Relaxed structures: P63/mmc SrIn2P2(0001) on Fm-3m SrF2(111)

1 cell of SrIn2P2(0001) on 1 of SrF2(111), with [1-210] along [10-1]; the film is strained by −0.6% and −0.6% in the plane and +0.5% along its normal. The learned potential PET-MAD placed the film on the substrate, for up to three pairs of terminations. DFT then relaxed up to 6 Å on each side of the interface, with the rest of the substrate held and the rest of the film rigid, and the same atoms of each slab alone.

The interface (12 F, 6 In, 6 P and 9 Sr atoms), relaxed in r2SCAN+rVV10:
33
Lattice="4.0827 0 0 -2.0414 3.5358 0 0 0 60.48" pbc="T T F"
F 0.004 0.002 7.796
Sr 2.043 1.178 8.611
F 0.004 2.357 9.45
F 2.043 1.18 11.088
Sr -0.002 2.357 11.927
F 0 0 12.764
F 0 2.357 14.431
Sr 0 0 15.264
F 2.041 1.179 16.097
F 0 0 17.764
Sr 2.041 1.179 18.598
F 0 2.357 19.431
F 2.041 1.179 21.098
Sr 0 2.357 21.93
F 0 0 22.773
F 0.001 2.357 24.407
Sr -2.04 3.535 25.252
F 2.042 1.178 26.037
In -0.002 2.351 28.371
P 2.039 3.53 29.496
Sr 2.04 1.173 31.484
P -0.001 2.351 33.437
In 2.04 3.529 34.58
In 2.04 3.529 37.36
P -0.002 2.351 38.503
Sr 2.04 1.172 40.461
P 2.04 3.529 42.42
In -0.002 2.351 43.563
In -0.002 2.351 46.343
P 2.04 3.529 47.486
Sr 2.039 1.173 49.48
P -0.004 2.352 51.414
In 2.038 3.53 52.635

The strained slab of P63/mmc SrIn2P2(0001) alone (6 In, 6 P and 3 Sr atoms), relaxed in r2SCAN+rVV10:
15
Lattice="4.0827 0 0 -2.0414 3.5358 0 0 0 38.4" pbc="T T F"
In -0.002 2.351 7.099
P 2.04 3.529 8.245
Sr 2.04 1.172 10.222
P -0.001 2.35 12.176
In 2.041 3.529 13.319
In 2.041 3.529 16.099
P -0.001 2.35 17.242
Sr 2.04 1.171 19.201
P 2.04 3.529 21.159
In -0.001 2.35 22.302
In -0.001 2.35 25.082
P 2.041 3.529 26.225
Sr 2.039 1.173 28.219
P -0.003 2.351 30.153
In 2.039 3.529 31.374
